Relaxed structures from a DFT study of CHF3 adsorbed on bare RuAl(110)

They can include metastable forms and reference structures, such as a clean host or a free molecule. Learned potentials proposed many of the starting structures, and made any amorphous part.

A slab (Al32CF3HRu32), relaxed in r2SCAN+rVV10 with the first 32 atoms held:
69
Lattice="11.9071 0 0 -5.9535 8.4196 0 0 0 23" pbc="T T F"
Al 1.488 0 5
Al 4.465 0 5
Al 7.442 0 5
Al 10.419 0 5
Ru 0 2.105 5
Ru 2.977 2.105 5
Ru 5.954 2.105 5
Ru 8.93 2.105 5
Al -1.488 4.21 5
Al 1.488 4.21 5
Al 4.465 4.21 5
Al 7.442 4.21 5
Ru -2.977 6.315 5
Ru 0 6.315 5
Ru 2.977 6.315 5
Ru 5.954 6.315 5
Ru 0 0 7.105
Ru 2.977 0 7.105
Ru 5.954 0 7.105
Ru 8.93 0 7.105
Al -1.488 2.105 7.105
Al 1.488 2.105 7.105
Al 4.465 2.105 7.105
Al 7.442 2.105 7.105
Ru -2.977 4.21 7.105
Ru 0 4.21 7.105
Ru 2.977 4.21 7.105
Ru 5.954 4.21 7.105
Al -4.465 6.315 7.105
Al -1.488 6.315 7.105
Al 1.488 6.315 7.105
Al 4.465 6.315 7.105
Al 1.479 0 9.197
Al 4.471 0 9.187
Al 7.438 0 9.189
Al 10.427 -0.001 9.2
Ru -0.001 2.104 9.192
Ru 2.979 2.103 9.19
Ru 5.954 2.107 9.192
Ru 8.929 2.102 9.192
Al -1.491 4.208 9.189
Al 1.491 4.209 9.189
Al 4.463 4.211 9.189
Al 7.444 4.21 9.189
Ru -2.975 6.317 9.191
Ru 0 6.312 9.193
Ru 2.975 6.317 9.192
Ru 5.953 6.315 9.192
Ru 2.986 0.001 11.276
Ru 5.952 0 11.294
Ru 8.921 0 11.28
Al 1.492 2.107 11.273
Al 4.466 2.106 11.289
Al 7.44 2.107 11.288
Al 10.417 2.104 11.282
Ru -2.976 4.209 11.289
Ru 0 4.21 11.284
Ru 2.977 4.21 11.291
Ru 5.953 4.21 11.283
Al -4.461 6.312 11.274
Al -1.488 6.313 11.29
Al 1.486 6.312 11.288
Al 4.463 6.315 11.281
Ru -5.951 8.418 11.325
F 0.066 0.048 14.041
H 2.075 0.077 14.048
C -4.72 8.154 14.659
F -4.69 6.83 14.822
F 1.225 0.316 15.856

A slab (Al32CF3HRu32), relaxed in r2SCAN+rVV10 with the first 32 atoms held:
69
Lattice="11.9071 0 0 -5.9535 8.4196 0 0 0 23" pbc="T T F"
Al 1.488 0 5
Al 4.465 0 5
Al 7.442 0 5
Al 10.419 0 5
Ru 0 2.105 5
Ru 2.977 2.105 5
Ru 5.954 2.105 5
Ru 8.93 2.105 5
Al -1.488 4.21 5
Al 1.488 4.21 5
Al 4.465 4.21 5
Al 7.442 4.21 5
Ru -2.977 6.315 5
Ru 0 6.315 5
Ru 2.977 6.315 5
Ru 5.954 6.315 5
Ru 0 0 7.105
Ru 2.977 0 7.105
Ru 5.954 0 7.105
Ru 8.93 0 7.105
Al -1.488 2.105 7.105
Al 1.488 2.105 7.105
Al 4.465 2.105 7.105
Al 7.442 2.105 7.105
Ru -2.977 4.21 7.105
Ru 0 4.21 7.105
Ru 2.977 4.21 7.105
Ru 5.954 4.21 7.105
Al -4.465 6.315 7.105
Al -1.488 6.315 7.105
Al 1.488 6.315 7.105
Al 4.465 6.315 7.105
Al 1.491 0.001 9.189
Al 7.444 0 9.189
Al 10.416 0.002 9.189
Ru 0 2.105 9.192
Ru 2.979 2.107 9.191
Ru 5.953 2.103 9.192
Ru 8.929 2.108 9.191
Al -1.48 4.21 9.2
Al 1.479 4.21 9.197
Al 4.471 4.21 9.187
Al 7.438 4.21 9.189
Ru -2.978 6.312 9.192
Ru -0.001 6.314 9.192
Ru 2.979 6.313 9.19
Ru 5.953 6.317 9.193
Al -1.49 8.418 9.189
Ru -0.001 0 11.283
Ru 2.978 -0.001 11.289
Ru 5.954 0 11.284
Ru 8.931 0.001 11.29
Al 1.492 2.102 11.275
Al 4.466 2.103 11.29
Al 7.44 2.104 11.287
Al 10.416 2.106 11.281
Ru 0.002 4.21 11.326
Ru 2.986 4.209 11.276
Ru 5.952 4.21 11.293
Ru 8.921 4.211 11.28
Al -4.467 6.318 11.289
Al -1.49 6.315 11.283
Al 1.492 6.316 11.273
Al 4.466 6.316 11.289
H 2.076 4.136 14.05
F 0.068 4.161 14.042
C 1.234 4.466 14.666
F 1.261 5.786 14.853
F 1.226 3.863 15.853

A slab (Al32CF3HRu32), relaxed in r2SCAN+rVV10 with the first 32 atoms held:
69
Lattice="11.9071 0 0 -5.9535 8.4196 0 0 0 23" pbc="T T F"
Al 1.488 0 5
Al 4.465 0 5
Al 7.442 0 5
Al 10.419 0 5
Ru 0 2.105 5
Ru 2.977 2.105 5
Ru 5.954 2.105 5
Ru 8.93 2.105 5
Al -1.488 4.21 5
Al 1.488 4.21 5
Al 4.465 4.21 5
Al 7.442 4.21 5
Ru -2.977 6.315 5
Ru 0 6.315 5
Ru 2.977 6.315 5
Ru 5.954 6.315 5
Ru 0 0 7.105
Ru 2.977 0 7.105
Ru 5.954 0 7.105
Ru 8.93 0 7.105
Al -1.488 2.105 7.105
Al 1.488 2.105 7.105
Al 4.465 2.105 7.105
Al 7.442 2.105 7.105
Ru -2.977 4.21 7.105
Ru 0 4.21 7.105
Ru 2.977 4.21 7.105
Ru 5.954 4.21 7.105
Al -4.465 6.315 7.105
Al -1.488 6.315 7.105
Al 1.488 6.315 7.105
Al 4.465 6.315 7.105
Al 1.488 0 9.189
Al 4.466 -0.001 9.19
Al 7.442 0 9.189
Al 10.419 0 9.19
Ru 0 2.105 9.193
Ru 2.977 2.104 9.192
Ru 5.955 2.105 9.191
Ru 8.93 2.105 9.193
Al -1.488 4.21 9.189
Al 1.487 4.21 9.19
Al 4.468 4.21 9.189
Al 7.441 4.21 9.192
Ru -2.977 6.314 9.193
Ru 0 6.314 9.193
Ru 2.976 6.315 9.192
Ru 5.955 6.315 9.191
Ru 0.002 0.001 11.288
Ru 8.928 0.001 11.287
Al 1.489 2.107 11.288
Al 4.466 2.1 11.28
Al 7.441 2.106 11.288
Al 10.418 2.103 11.288
Ru -2.975 4.21 11.287
Ru -0.005 4.209 11.289
Ru 2.98 4.209 11.288
Ru 5.953 4.21 11.293
Al -1.488 6.316 11.288
Al 1.489 6.311 11.288
Al 4.466 6.319 11.28
Al 7.441 6.313 11.288
Ru -2.978 8.418 11.287
Ru 0.002 8.418 11.288
H 3.045 4.213 13.56
C 3.381 4.229 14.616
F 4.718 4.208 14.676
F 2.945 5.334 15.223
F 2.909 3.163 15.266

A slab (Al32CF3HRu32), relaxed in rev-vdW-DF2 with the first 32 atoms held:
69
Lattice="11.9714 0 0 -5.9857 8.465 0 0 0 23.1242" pbc="T T F"
Al 1.496 0 5.027
Al 4.489 0 5.027
Al 7.482 0 5.027
Al 10.475 0 5.027
Ru 0 2.116 5.027
Ru 2.993 2.116 5.027
Ru 5.986 2.116 5.027
Ru 8.978 2.116 5.027
Al -1.496 4.233 5.027
Al 1.496 4.233 5.027
Al 4.489 4.233 5.027
Al 7.482 4.233 5.027
Ru -2.993 6.349 5.027
Ru 0 6.349 5.027
Ru 2.993 6.349 5.027
Ru 5.986 6.349 5.027
Ru 0 0 7.143
Ru 2.993 0 7.143
Ru 5.986 0 7.143
Ru 8.978 0 7.143
Al -1.496 2.116 7.143
Al 1.496 2.116 7.143
Al 4.489 2.116 7.143
Al 7.482 2.116 7.143
Ru -2.993 4.233 7.143
Ru 0 4.233 7.143
Ru 2.993 4.233 7.143
Ru 5.986 4.233 7.143
Al -4.489 6.349 7.143
Al -1.496 6.349 7.143
Al 1.496 6.349 7.143
Al 4.489 6.349 7.143
Al 1.492 0 9.232
Al 4.492 0 9.231
Al 7.481 0 9.232
Al 10.478 0 9.236
Ru -0.001 2.117 9.241
Ru 2.994 2.117 9.24
Ru 5.986 2.117 9.242
Ru 8.978 2.115 9.242
Al -1.497 4.232 9.232
Al 1.497 4.233 9.232
Al 4.489 4.233 9.232
Al 7.483 4.232 9.232
Ru -2.992 6.349 9.24
Ru 0 6.348 9.242
Ru 5.985 6.349 9.241
Ru 2.993 6.35 9.242
Ru 2.994 0.002 11.323
Ru 5.985 0 11.333
Ru 8.975 0 11.327
Ru -2.991 4.231 11.33
Ru -0.002 4.234 11.328
Ru 2.994 4.234 11.331
Ru 5.985 4.231 11.328
Ru -5.982 8.464 11.341
Al -1.496 2.115 11.369
Al 1.497 2.12 11.36
Al 4.489 2.116 11.372
Al 7.482 2.117 11.371
Al -4.487 6.344 11.36
Al 1.496 6.348 11.371
Al 4.49 6.35 11.37
Al -1.498 6.351 11.372
H 2.36 0.031 14.051
F 0.394 0.127 14.514
C -4.33 8.23 14.861
F -4.321 6.899 15.079
F 1.975 0.394 16.006

A slab (Al32CF3HRu32), relaxed in vdW-DF2 with the first 32 atoms held:
69
Lattice="12.2309 0 0 -6.1155 8.6486 0 0 0 23.6256" pbc="T T F"
Al 1.528 0 5.136
Al 4.586 0 5.136
Al 7.644 0 5.136
Al 10.702 0 5.136
Ru 0 2.162 5.136
Ru 3.058 2.162 5.136
Ru 6.116 2.162 5.136
Ru 9.173 2.162 5.136
Al -1.529 4.324 5.136
Al 1.529 4.324 5.136
Al 4.586 4.324 5.136
Al 7.644 4.324 5.136
Ru -3.058 6.487 5.136
Ru 0 6.487 5.136
Ru 3.058 6.487 5.136
Ru 6.116 6.487 5.136
Ru 0 0 7.298
Ru 3.058 0 7.298
Ru 6.116 0 7.298
Ru 9.173 0 7.298
Al -1.528 2.162 7.298
Al 1.529 2.162 7.298
Al 4.586 2.162 7.298
Al 7.644 2.162 7.298
Ru -3.058 4.324 7.298
Ru 0 4.324 7.298
Ru 3.058 4.324 7.298
Ru 6.116 4.324 7.298
Al -4.586 6.487 7.298
Al -1.528 6.487 7.298
Al 1.529 6.487 7.298
Al 4.586 6.487 7.298
Al 1.525 0 9.432
Al 4.589 0 9.43
Al 7.643 0 9.431
Al 10.704 0 9.434
Ru 0 2.162 9.438
Ru 3.058 2.162 9.437
Ru 6.115 2.163 9.439
Ru 9.173 2.161 9.438
Al -1.53 4.324 9.431
Al 1.53 4.324 9.431
Al 4.586 4.325 9.431
Al 7.645 4.324 9.431
Ru -3.057 6.486 9.437
Ru 0 6.486 9.439
Ru 3.057 6.487 9.439
Ru 6.115 6.487 9.438
Ru 0 -0.001 11.589
Ru 3.061 0.001 11.575
Ru 6.114 -0.001 11.582
Ru 9.171 -0.001 11.577
Al -1.529 2.163 11.611
Al 1.53 2.163 11.605
Al 4.587 2.162 11.613
Al 7.644 2.161 11.613
Ru -3.057 4.324 11.58
Ru 0 4.325 11.579
Ru 3.058 4.324 11.581
Ru 6.115 4.322 11.578
Al -4.585 6.484 11.604
Al -1.53 6.487 11.614
Al 1.529 6.486 11.613
Al 4.586 6.485 11.611
H -3.941 8.648 14.69
F 0.158 0.078 14.88
F -4.766 6.907 15.317
C -4.74 8.274 15.329
F 1.538 0.045 16.615
